Relaxed structures from a DFT study of a free-standing 1.2 nm diameter [100] nanowire of CoSi2 (Fm-3m); 48 atoms per repeat

They can include metastable forms, forms that only their symmetry keeps from distorting, and reference structures, such as a clean host or a free molecule. Many lattices were held, and may come from another functional.

A wire (16 Co and 32 Si atoms), relaxed in PBEsol:
48
Lattice="5.3132 0 0 0 22 0 0 -11 19.0526" pbc="T F F"
Co 0.087 4.485 4.707
Si 3.942 6.47 4.816
Si 1.381 6.399 4.891
Si 1.541 2.72 5.02
Si 3.955 2.652 4.974
Co 0.05 8.198 5.029
Si 4.085 4.665 6.419
Si 1.541 1.004 6.731
Si 3.955 0.959 6.662
Si 1.181 4.593 6.691
Co 2.636 6.309 6.839
Si 3.994 8.204 6.789
Si 1.336 8.252 6.836
Co 2.707 10.011 6.852
Co 2.757 3.074 7.091
Co 0.087 0.684 8.495
Co 4.983 4.487 8.51
Si 1.182 2.668 8.609
Si 1.174 6.313 8.555
Si 4.043 10.136 8.648
Si 1.283 10.213 8.578
Si 4.085 2.396 8.68
Si 3.83 6.467 8.711
Co 5.293 8.182 8.733
Co 2.636 2.81 10.326
Si 1.174 4.525 10.336
Si 1.381 0.862 10.41
Si 3.834 8.327 10.442
Si 1.428 8.601 10.376
Si 3.943 0.786 10.48
Si 3.831 4.682 10.491
Co 2.322 6.507 10.537
Co 2.742 10.313 10.559
Co 0.095 7.925 11.96
Co 0.05 0.993 12.209
Si 3.994 2.753 12.222
Co 5.293 4.697 12.207
Si 1.336 2.8 12.27
Si 4.197 9.995 12.319
Si 3.835 6.407 12.356
Si 1.297 10.041 12.39
Si 1.429 6.338 12.63
Co 2.708 2.811 14.028
Si 4.198 8.279 14.03
Si 1.298 8.348 14.077
Si 1.283 4.535 14.238
Si 4.043 4.606 14.16
Co 2.743 6.517 14.344

A wire (16 Co and 32 Si atoms), relaxed in PBEsol:
48
Lattice="5.3132 0 0 0 22 0 0 -11 19.0526" pbc="T F F"
Co 0 4.489 4.744
Si 1.355 6.418 4.837
Si 3.958 6.418 4.837
Si 1.443 2.696 5.021
Si 3.87 2.696 5.021
Co 0 8.201 4.96
Si 1.221 4.662 6.588
Si 4.092 4.662 6.588
Si 1.443 0.996 6.722
Si 3.87 0.996 6.722
Si 1.329 8.281 6.745
Si 3.985 8.281 6.745
Co 2.657 6.377 6.787
Co 2.657 10.067 6.825
Co 2.657 3.071 7.096
Co 0 0.718 8.515
Co 0 4.54 8.566
Si 1.328 6.427 8.6
Si 3.985 6.427 8.6
Co 0 8.239 8.649
Si 1.302 10.189 8.608
Si 4.011 10.189 8.608
Si 1.222 2.562 8.688
Si 4.092 2.562 8.688
Si 1.355 0.811 10.444
Si 3.958 0.811 10.444
Co 2.657 2.76 10.404
Si 1.435 8.438 10.364
Si 3.878 8.438 10.364
Si 1.328 4.573 10.453
Si 3.985 4.573 10.453
Co 2.657 6.46 10.486
Co 2.657 10.282 10.538
Co 0 7.929 11.956
Co 0 0.933 12.227
Si 1.328 2.719 12.307
Si 3.985 2.719 12.307
Co 0 4.623 12.266
Si 1.214 10.004 12.33
Si 4.1 10.004 12.33
Si 1.435 6.338 12.464
Si 3.878 6.338 12.464
Si 1.214 8.304 14.031
Si 4.1 8.304 14.031
Co 2.657 2.799 14.092
Si 1.302 4.582 14.215
Si 4.012 4.582 14.215
Co 2.657 6.511 14.309

A wire (16 Co and 32 Si atoms), relaxed in r2SCAN:
48
Lattice="5.3132 0 0 0 22 0 0 -11 19.0526" pbc="T F F"
Co 0.093 4.463 4.691
Si 3.93 6.458 4.827
Si 1.399 6.382 4.9
Si 3.933 2.632 4.963
Si 1.546 2.7 5.018
Co 0.049 8.177 5.053
Si 4.097 4.633 6.393
Si 3.933 0.946 6.646
Si 1.546 1 6.713
Si 1.17 4.577 6.684
Si 3.998 8.174 6.819
Co 2.646 6.264 6.862
Si 1.341 8.212 6.857
Co 2.706 9.976 6.859
Co 2.753 3.067 7.086
Co 0.093 0.67 8.476
Co 4.966 4.478 8.5
Si 1.171 2.661 8.596
Si 1.174 6.298 8.561
Si 1.274 10.2 8.58
Si 4.096 2.371 8.65
Si 3.83 6.469 8.732
Si 4.054 10.127 8.656
Co 5.303 8.167 8.768
Co 2.646 2.834 10.284
Si 1.174 4.533 10.322
Si 1.398 0.873 10.397
Si 1.439 8.63 10.402
Si 3.931 0.8 10.472
Si 3.831 4.703 10.492
Si 3.827 8.34 10.457
Co 2.309 6.524 10.553
Co 2.749 10.332 10.577
Co 0.096 7.933 11.967
Co 0.049 1.022 12.193
Si 1.342 2.825 12.232
Si 3.998 2.787 12.195
Co 5.303 4.735 12.192
Si 4.202 10 12.34
Si 3.827 6.422 12.369
Si 1.276 10.054 12.407
Si 1.44 6.367 12.659
Co 2.706 2.821 13.999
Si 4.202 8.3 14.035
Si 1.276 8.367 14.09
Si 1.274 4.541 14.225
Si 4.055 4.616 14.152
Co 2.75 6.536 14.361

A wire (16 Co and 32 Si atoms, net moment 3.9 μB), relaxed in r2SCAN:
48
Lattice="5.3132 0 0 0 22 0 0 -11 19.0526" pbc="T F F"
Co 0.09 4.46 4.693
Si 3.904 6.431 4.799
Si 1.432 6.345 4.87
Si 3.935 2.631 4.96
Si 1.54 2.695 5.015
Co 0.06 8.165 4.985
Si 4.086 4.636 6.397
Si 3.934 0.941 6.647
Si 1.54 0.996 6.711
Si 1.178 4.579 6.684
Si 1.34 8.244 6.833
Si 3.996 8.201 6.79
Co 2.643 6.293 6.857
Co 2.715 10.05 6.872
Co 2.753 3.053 7.073
Co 0.089 0.671 8.475
Co 4.965 4.476 8.499
Si 1.178 2.661 8.598
Si 1.173 6.302 8.557
Si 1.247 10.23 8.607
Si 4.086 2.375 8.655
Si 3.829 6.472 8.728
Co 5.299 8.171 8.74
Si 4.088 10.159 8.692
Co 2.642 2.829 10.313
Si 1.173 4.528 10.325
Si 1.431 0.842 10.36
Si 3.904 0.77 10.445
Si 1.429 8.626 10.397
Si 3.829 4.699 10.496
Si 3.835 8.34 10.455
Co 2.309 6.525 10.554
Co 2.746 10.33 10.578
Co 0.097 7.946 11.98
Co 0.059 0.951 12.18
Si 3.996 2.756 12.22
Co 5.299 4.706 12.195
Si 1.339 2.799 12.262
Si 4.197 10.004 12.342
Si 3.835 6.421 12.368
Si 1.278 10.058 12.407
Si 1.43 6.363 12.655
Si 4.197 8.304 14.038
Co 2.715 2.835 14.068
Si 1.278 8.368 14.093
Si 4.088 4.654 14.183
Si 1.247 4.569 14.254
Co 2.746 6.539 14.359
